Relaxed structures from a DFT study of interstitial H in amorphous Ga-Zn oxide (Ga:Zn = 1:5)

They can include metastable forms and reference structures, such as a clean host or a free molecule. Learned potentials proposed many of the starting structures, and made any amorphous part.

A periodic cell (Ga12HO78Zn60, charge -1), relaxed in r2SCAN:
151
Lattice="12.2873 0 0 0 12.2873 0 0 0 12.2873" pbc="T T T"
Zn 8.281 0.512 0.043
Zn 11.453 5.747 0.065
O 7.288 8.534 0.208
Zn 11.474 0.629 0.358
O 9.884 6.976 0.425
O 4.987 10.878 0.378
Zn 2.307 11.989 0.354
O 1.043 6.221 0.475
Zn 3.756 9.565 0.652
O 3.658 1.066 0.879
O 8.787 2.227 0.891
Zn 8.809 5.461 1.131
O 4.198 5.984 1.099
O 12.249 8.83 1.075
O 1.786 3.38 1.171
Zn 9.223 10.23 1.339
Zn 2.449 5.155 1.418
O 7.695 11.467 1.385
O 10.67 11.472 1.373
O 10.675 4.588 1.458
Zn 1.441 7.681 1.631
Zn 5.61 4.703 1.782
Zn 10.728 7.88 1.925
Zn 4.775 12.065 1.862
Zn 12.259 3.345 2.041
O 3.002 8.604 2.015
O 7.227 5.911 2.058
Zn 7.269 7.928 2.053
Zn 12.186 10.472 2.09
O 1.655 11.361 2.097
O 11.861 1.474 2.173
Zn 2.995 2.291 2.239
O 9.074 8.755 2.622
Zn 4.24 7.163 2.736
O 5.633 8.463 2.835
Zn 8.637 2.573 2.851
O 4.383 3.513 2.947
O 5.929 0.874 2.983
Zn 10.487 0.229 3.077
O 2.478 6.194 3.207
Ga 7.384 12.021 3.186
Zn 2.474 10.02 3.295
Zn 0.873 0.404 3.365
O 7.068 3.529 3.528
Zn 10.731 5.058 3.499
O 4.112 11.088 3.548
O 8.795 0.772 3.606
O 0.385 4.422 3.617
O 11.123 6.955 3.622
O 2.304 1.555 3.935
Ga 5.647 2.464 3.886
O 10.041 3.363 3.944
O 11.803 11.291 3.85
Zn 7.08 5.431 4.043
Zn 0.756 6.373 4.103
Ga 5.302 9.726 4.096
Zn 3.604 4.874 4.205
O 6.968 10.536 4.203
Zn 9.355 7.981 4.371
O 5.198 5.94 4.45
O 1.4 8.969 4.483
Zn 1.217 3.076 4.74
Zn 3.624 0.336 4.836
O 8.44 6.399 4.925
Zn 0.396 10.355 5.353
O 4.867 1.951 5.494
O 4.521 8.828 5.518
Ga 10.444 2.669 5.552
O 2.698 4.025 5.686
O 0.656 6.485 6.039
Zn 7.612 10.505 6.029
O 0.995 12.231 5.993
O 7.349 0.225 6.112
O 12.156 2.885 6.12
Zn 4.953 6.979 6.057
Zn 2.235 8.22 6.063
O 10.207 0.877 6.17
O 8.898 8.904 6.183
O 4.044 11.595 6.424
O 8.864 3.063 6.524
Ga 3.817 2.894 6.693
Zn 11.279 6.504 6.749
Zn 8.105 6.917 6.731
Ga 11.693 0.099 6.891
O 11.405 10.556 6.872
Ga 8.522 1.252 6.958
Zn 1.889 5.296 6.994
Zn 5.689 0.089 7.061
O 3.186 6.795 7.066
Zn 4.535 9.789 7.221
O 1.882 9.652 7.345
Zn 2.305 11.65 7.299
O 6.336 6.884 7.47
Ga 10.089 9.47 7.475
O 6.41 10.372 7.537
O 2.684 1.76 7.596
O 9.7 5.882 7.56
Zn 0.843 2.415 7.736
O 4.391 4.025 8.011
Ga 9.106 4.135 8.006
O 11.204 8.088 8.041
Zn 5.872 5.115 8.371
O 1.257 4.197 8.533
O 11.985 0.911 8.569
Zn 0.472 9.214 8.555
O 5.419 0.834 8.817
O 8.427 1.175 8.794
O 7.55 4.336 8.858
Zn 3.133 7.309 8.941
O 9.297 10.356 8.857
O 10.442 3.369 8.965
O 4.284 8.888 8.983
Zn 6.012 7.881 9.205
Zn 7.363 10.147 9.165
Zn 3.564 1.115 9.27
Zn 10.443 6.828 9.344
O 2.502 11.748 9.268
Zn 3.046 4.067 9.446
Zn 10.262 1.559 9.548
Zn 11.989 4.173 9.747
Ga 6.921 0.73 9.821
Zn 2.991 9.972 9.926
Zn 0.709 12.144 9.924
O 8.741 7.229 10.028
O 1.536 8.289 9.989
H 6.851 8.923 10.111
O 11.96 10.439 10.108
O 5.888 6.173 10.156
O 3.083 5.839 10.292
Zn 7.757 5.569 10.353
O 11.778 5.999 10.421
Ga 10.135 10.868 10.439
O 3.128 2.503 10.629
O 7.465 11.431 10.671
Zn 1.354 6.532 10.844
O 10.083 0.357 11.098
O 6.593 1.541 11.441
O 11.89 3.186 11.444
Zn 4.686 5.655 11.54
Zn 0.576 9.387 11.536
Ga 8.827 8.085 11.623
O 0.874 0.62 11.693
Zn 1.45 2.506 11.729
O 8.662 4.523 11.697
O 2.349 10.22 11.75
O 9.713 9.68 11.75
Zn 4.666 2.171 11.89
Zn 7.317 3.215 12.05
Zn 6.72 10.36 12.175
Zn 10.168 3.24 12.257
O 5.515 3.895 12.283

A periodic cell (Ga12HO78Zn60, charge -1), relaxed in HSE06:
151
Lattice="12.2873 0 0 0 12.2873 0 0 0 12.2873" pbc="T T T"
Zn 8.278 0.523 0.046
O 5.513 3.894 0.005
Zn 11.45 5.789 0.072
O 7.285 8.544 0.202
Zn 11.482 0.636 0.326
Zn 2.333 11.972 0.335
O 9.879 6.994 0.435
O 4.985 10.866 0.415
O 1.044 6.235 0.476
Zn 3.758 9.541 0.645
O 3.664 1.067 0.878
O 8.777 2.236 0.902
Zn 8.801 5.48 1.114
O 4.198 5.994 1.097
O 12.258 8.823 1.095
O 1.8 3.385 1.155
Zn 9.225 10.238 1.333
O 10.68 11.473 1.348
O 10.68 4.601 1.447
Zn 2.449 5.166 1.404
O 7.703 11.474 1.385
Zn 1.446 7.675 1.666
Zn 5.601 4.713 1.78
Zn 10.727 7.883 1.944
Zn 4.768 12.069 1.878
Zn 12.273 3.354 2.006
Zn 7.261 7.937 2.042
O 3.009 8.605 2.029
O 11.861 1.486 2.136
O 7.226 5.915 2.06
Zn 12.194 10.487 2.071
O 1.672 11.348 2.078
Zn 3.001 2.296 2.232
O 9.077 8.765 2.623
Zn 4.245 7.166 2.742
O 5.638 8.472 2.843
Zn 8.62 2.568 2.872
O 4.38 3.519 2.946
Zn 10.488 0.249 3.03
O 5.936 0.882 2.984
O 2.444 6.199 3.191
Ga 7.384 12.025 3.182
Zn 0.879 0.419 3.293
Zn 2.489 10.023 3.3
O 7.056 3.536 3.541
Zn 10.733 5.033 3.481
O 8.799 0.762 3.601
O 0.379 4.389 3.613
O 11.114 6.934 3.627
O 4.12 11.095 3.566
O 11.807 11.329 3.822
O 2.299 1.548 3.922
Ga 5.641 2.469 3.882
O 10.036 3.35 3.954
Zn 7.059 5.444 4.042
Zn 0.737 6.314 4.122
Ga 5.31 9.733 4.099
Zn 3.586 4.88 4.189
O 6.968 10.549 4.203
O 5.169 5.957 4.435
Zn 9.336 7.98 4.367
O 1.406 9.015 4.515
Zn 1.216 3.054 4.747
Zn 3.627 0.34 4.852
O 8.412 6.414 4.929
Zn 0.361 10.394 5.317
O 4.855 1.966 5.481
O 4.542 8.837 5.521
Ga 10.442 2.653 5.554
O 2.692 4.03 5.677
O 0.653 6.48 6.046
Zn 7.615 10.514 6.026
O 0.992 12.221 6.02
O 7.347 0.231 6.126
O 12.151 2.862 6.116
Zn 4.939 6.987 6.057
Zn 2.199 8.232 6.09
O 10.203 0.873 6.19
O 8.908 8.911 6.19
O 4.042 11.596 6.442
O 8.872 3.058 6.528
Ga 3.815 2.906 6.682
Zn 8.102 6.921 6.736
Zn 11.276 6.524 6.755
Ga 11.689 0.094 6.902
O 11.405 10.553 6.866
Ga 8.519 1.255 6.963
Zn 1.891 5.293 6.997
Zn 5.692 0.072 7.08
O 3.173 6.801 7.071
Zn 4.551 9.782 7.226
Zn 2.3 11.613 7.303
O 1.916 9.624 7.429
O 6.33 6.875 7.462
Ga 10.093 9.476 7.478
O 6.42 10.374 7.538
O 2.688 1.781 7.588
O 9.704 5.878 7.56
Zn 0.845 2.412 7.731
O 4.392 4.034 7.993
Ga 9.112 4.134 8.001
O 11.195 8.09 8.05
Zn 5.878 5.111 8.37
O 1.247 4.192 8.538
O 11.985 0.904 8.572
Zn 0.46 9.2 8.585
O 5.426 0.844 8.821
O 8.423 1.179 8.794
O 7.558 4.338 8.847
Zn 3.128 7.318 8.945
O 9.316 10.367 8.86
O 10.436 3.37 8.967
O 4.301 8.88 8.998
Zn 3.565 1.12 9.248
Zn 6.012 7.869 9.208
Zn 7.379 10.162 9.162
Zn 10.447 6.814 9.346
O 2.503 11.758 9.269
Zn 3.046 4.059 9.428
Zn 10.262 1.553 9.536
Ga 6.922 0.739 9.822
Zn 11.981 4.149 9.768
Zn 2.983 9.973 9.895
Zn 0.711 12.138 9.923
O 8.758 7.215 10.048
O 1.525 8.266 10.008
H 6.906 8.899 10.091
O 11.966 10.433 10.126
O 5.892 6.165 10.158
Zn 7.759 5.564 10.341
O 3.087 5.827 10.286
O 11.776 5.976 10.426
Ga 10.146 10.866 10.445
O 3.136 2.502 10.62
O 7.443 11.437 10.665
Zn 1.358 6.506 10.844
O 10.079 0.352 11.089
O 6.601 1.547 11.437
O 11.875 3.123 11.444
Zn 4.684 5.646 11.536
Zn 0.599 9.374 11.549
Ga 8.821 8.093 11.625
O 0.895 0.602 11.69
Zn 1.461 2.487 11.728
O 8.648 4.526 11.701
O 9.703 9.682 11.745
O 2.373 10.201 11.734
Zn 4.668 2.173 11.884
Zn 7.312 3.213 12.071
Zn 6.711 10.375 12.176
Zn 10.154 3.263 12.264
